Relaxed structures: Fd-3m MgAl2O4(111) on R-3m Sr3V2O8(0001)

2 cells of MgAl2O4(111) on 2 of Sr3V2O8(0001), with [1-10] along [1-210]; the film is strained by −2.1% and −2.1% in the plane and +1.1% along its normal. The learned potential PET-MAD placed the film on the substrate, for up to three pairs of terminations. DFT then relaxed up to 6 Å on each side of the interface, with the rest of the substrate held and the rest of the film rigid, and the same atoms of each slab alone.

The interface (32 Al, 16 Mg, 112 O, 18 Sr and 12 V atoms), relaxed in r2SCAN+rVV10:
190
Lattice="5.5787 0 0 0 9.6626 0 0 0 51.2" pbc="T T F"
Sr 5.482 0.011 6.63
Sr 2.693 4.842 6.63
O 2.416 0.122 6.872
O 5.205 4.954 6.872
O 4.235 2.178 7.06
O 1.445 7.01 7.06
O 1.511 2.726 7.26
O 4.301 7.558 7.26
V 2.739 1.606 7.643
V 5.528 6.438 7.643
O 2.981 4.674 8.91
O 0.191 9.505 8.91
Sr 5.414 3.414 9.048
Sr 2.624 8.245 9.048
O 2.885 1.289 9.316
O 0.095 6.12 9.316
V 5.573 0.002 10.589
V 2.783 4.833 10.589
O 5.508 1.635 11.083
O 1.397 3.992 11.121
O 2.719 6.466 11.083
O 4.187 8.823 11.121
O 4.156 4.078 11.255
O 1.367 8.909 11.255
Sr 2.789 1.61 11.728
Sr 0 6.442 11.728
Sr 0 3.221 13.148
Sr 2.789 8.052 13.148
O 1.395 0.806 13.746
O 4.183 0.806 13.746
O 2.789 3.22 13.746
O 1.394 5.637 13.746
O 4.185 5.637 13.746
O 0 8.051 13.746
V 0 0 14.331
V 2.789 4.831 14.331
O 0 3.221 15.558
O 2.789 8.052 15.558
Sr 2.789 1.61 15.794
Sr 0 6.442 15.794
O 0 0 16.03
O 2.789 4.831 16.03
V 0 3.221 17.257
V 2.789 8.052 17.257
O 2.789 0.001 17.842
O 1.395 2.415 17.842
O 4.183 2.415 17.842
O 0 4.832 17.842
O 1.394 7.247 17.842
O 4.185 7.247 17.842
Sr 0 0 18.44
Sr 2.789 4.831 18.44
Sr 2.789 1.61 19.86
Sr 0 6.442 19.86
O 0.017 1.605 20.43
O 1.325 4.07 20.427
O 4.145 8.923 20.37
O 4.113 3.952 20.519
O 2.965 6.456 20.465
O 1.385 8.812 20.558
V 5.559 3.198 21.044
V 2.843 8.062 21.065
O 0.612 6.547 22.206
O 2.812 1.41 22.273
Sr 5.354 0.116 22.504
Sr 2.655 4.773 22.46
O 0.062 3.13 22.728
O 3.167 8.102 22.738
V 0.206 6.53 23.833
V 2.636 1.555 23.953
O 4.356 5.68 24.104
O 2.64 3.164 24.361
O 1.259 0.673 24.608
O 0.09 8.109 24.602
O 4.026 0.871 24.698
O 1.435 5.718 24.672
Sr 3.202 7.596 25.16
Sr 5.206 3.459 25.326
Al 0.841 9.227 26.028
Mg 3.763 1.064 26.696
Mg 1.115 5.851 26.719
O 1.106 7.696 27.046
O 2.248 0.101 27.09
O 5.309 0.166 27.225
O 1.059 2.645 27.299
O 3.919 2.768 27.291
O 5.193 4.995 27.27
O 2.618 5.052 27.307
O 3.894 7.517 27.355
Al 2.5 3.488 28.225
Al 1.061 1.108 28.332
Al 3.897 5.833 28.283
Al 2.482 8.281 28.339
Al 5.266 3.474 28.357
Al 5.234 8.285 28.364
O 1.076 9.097 29.243
O 3.889 4.267 29.329
O 2.34 1.905 29.404
O 2.619 6.793 29.445
O 5.148 6.783 29.439
O 3.858 8.966 29.435
O 5.425 1.915 29.47
O 1.105 4.074 29.456
Mg 1.102 5.847 30.131
Mg 3.871 1.078 30.151
Al 1.108 2.659 30.68
Al 3.877 7.479 30.692
Mg 3.887 4.262 31.239
Mg 1.097 9.097 31.215
O 1.101 1.208 31.919
O 2.35 3.375 31.919
O 5.426 3.378 31.919
O 3.891 6.039 31.919
O 2.637 8.209 31.919
O 5.139 8.206 31.919
O 3.89 1.044 32.058
O 1.101 5.875 32.058
Al 2.495 1.848 33.036
Al 5.284 1.849 33.035
Al 1.099 4.264 33.036
Al 2.495 6.68 33.035
Al 5.284 6.679 33.036
Al 3.889 9.096 33.036
O 1.099 2.653 34.013
O 3.888 7.485 34.013
O 2.64 0.322 34.153
O 5.141 0.319 34.151
O 3.888 2.489 34.151
O 2.351 5.15 34.151
O 5.429 5.153 34.153
O 1.099 7.321 34.151
Mg 3.891 4.264 34.837
Mg 1.101 9.096 34.837
Al 3.89 1.044 35.387
Al 1.101 5.875 35.387
Mg 1.098 2.654 35.938
Mg 3.888 7.485 35.938
O 2.637 1.768 36.623
O 5.139 1.764 36.622
O 1.101 4.429 36.623
O 2.35 6.596 36.622
O 5.426 6.599 36.623
O 3.891 9.26 36.623
O 3.89 4.265 36.762
O 1.101 9.096 36.762
Al 2.495 0.238 37.739
Al 5.284 0.238 37.74
Al 3.889 2.654 37.739
Al 2.495 5.069 37.74
Al 5.284 5.069 37.739
Al 1.099 7.485 37.739
O 3.888 1.043 38.716
O 1.099 5.874 38.716
O 1.099 0.879 38.854
O 2.64 3.543 38.856
O 5.141 3.539 38.855
O 3.888 5.71 38.854
O 2.351 8.371 38.855
O 5.429 8.374 38.856
Mg 1.102 2.657 39.573
Mg 3.891 7.484 39.625
Al 3.89 4.258 40.106
Al 1.101 9.113 40.091
Mg 1.101 5.834 40.632
Mg 3.89 1.091 40.675
O 2.369 0.113 41.292
O 5.41 0.113 41.292
O 3.889 2.861 41.3
O 2.65 5.029 41.291
O 5.13 5.028 41.29
O 1.101 7.606 41.342
O 1.101 2.628 41.452
O 3.891 7.486 41.632
Al 3.89 5.763 42.414
Al 2.431 8.349 42.44
Al 5.351 8.349 42.44
Al 2.489 3.42 42.526
Al 5.291 3.42 42.525
Al 1.101 1.089 42.558
O 1.1 4.163 43.395
O 3.89 4.287 43.423
O 1.101 9.078 43.419
O 2.409 1.883 43.46
O 5.371 1.884 43.46
O 2.595 6.762 43.727
O 5.189 6.762 43.727
O 3.89 8.991 43.725
Mg 3.89 1.171 44.169
Mg 1.102 5.745 44.185
Al 3.891 7.499 44.562

The strained slab of Fd-3m MgAl2O4(111) alone (32 Al, 16 Mg and 64 O atoms), relaxed in r2SCAN+rVV10:
112
Lattice="5.5787 0 0 0 9.6626 0 0 0 32" pbc="T T F"
Al 1.099 9.071 6.883
Mg 3.888 1.189 7.226
Mg 1.098 5.724 7.188
O 2.409 0.151 7.631
O 5.367 0.15 7.631
O 1.098 7.565 7.643
O 1.098 2.623 7.94
O 2.582 5.039 7.923
O 5.193 5.039 7.923
O 3.888 2.793 7.952
O 3.887 7.5 7.952
Al 2.502 3.493 8.868
Al 5.274 3.493 8.868
Al 3.888 5.833 8.855
Al 1.098 1.166 8.98
Al 2.568 8.223 8.954
Al 5.208 8.223 8.954
O 1.098 9.094 9.724
O 3.888 4.285 9.94
O 3.888 8.98 10.027
O 2.346 1.892 10.074
O 5.43 1.892 10.075
O 1.098 4.057 10.07
O 2.62 6.797 10.083
O 5.155 6.797 10.082
Mg 1.098 5.825 10.733
Mg 3.888 1.083 10.771
Al 1.099 2.665 11.298
Al 3.888 7.462 11.319
Mg 3.887 4.26 11.839
Mg 1.098 9.095 11.789
O 1.101 1.206 12.531
O 2.349 3.373 12.531
O 5.426 3.376 12.532
O 3.89 6.037 12.531
O 2.637 8.207 12.532
O 5.139 8.204 12.531
O 3.89 1.042 12.67
O 1.101 5.873 12.67
Al 2.495 1.846 13.648
Al 5.284 1.847 13.647
Al 1.099 4.263 13.648
Al 2.495 6.678 13.647
Al 5.284 6.677 13.648
Al 3.888 9.094 13.648
O 1.098 2.651 14.624
O 3.888 7.483 14.624
O 2.64 0.32 14.765
O 5.14 0.317 14.763
O 3.888 2.487 14.763
O 2.351 5.148 14.763
O 5.429 5.151 14.765
O 1.099 7.319 14.763
Mg 3.89 4.263 15.449
Mg 1.101 9.094 15.449
Al 3.89 1.042 15.999
Al 1.1 5.873 15.999
Mg 1.098 2.652 16.55
Mg 3.887 7.483 16.55
O 2.637 1.766 17.235
O 5.139 1.762 17.234
O 1.101 4.427 17.235
O 2.349 6.594 17.234
O 5.426 6.597 17.235
O 3.89 9.258 17.235
O 3.89 4.263 17.374
O 1.101 9.094 17.374
Al 2.495 0.236 18.351
Al 5.284 0.236 18.352
Al 3.888 2.652 18.351
Al 2.495 5.067 18.352
Al 5.284 5.067 18.351
Al 1.099 7.483 18.351
O 3.888 1.041 19.328
O 1.098 5.872 19.328
O 1.099 0.877 19.466
O 2.64 3.541 19.468
O 5.14 3.537 19.467
O 3.888 5.708 19.466
O 2.351 8.369 19.467
O 5.429 8.372 19.468
Mg 1.101 2.655 20.185
Mg 3.891 7.482 20.237
Al 3.89 4.256 20.718
Al 1.101 9.111 20.703
Mg 1.101 5.832 21.244
Mg 3.89 1.089 21.287
O 2.369 0.111 21.904
O 5.41 0.111 21.905
O 3.889 2.859 21.912
O 2.65 5.027 21.903
O 5.13 5.026 21.902
O 1.101 7.604 21.954
O 1.101 2.626 22.064
O 3.891 7.484 22.244
Al 3.89 5.761 23.026
Al 2.489 3.418 23.138
Al 5.291 3.418 23.137
Al 2.43 8.347 23.052
Al 5.35 8.347 23.052
Al 1.1 1.087 23.17
O 1.1 4.161 24.006
O 3.89 4.285 24.036
O 1.101 9.076 24.032
O 2.409 1.881 24.072
O 5.37 1.882 24.072
O 2.595 6.76 24.339
O 5.189 6.76 24.339
O 3.889 8.989 24.337
Mg 3.89 1.169 24.781
Mg 1.102 5.743 24.797
Al 3.891 7.497 25.174
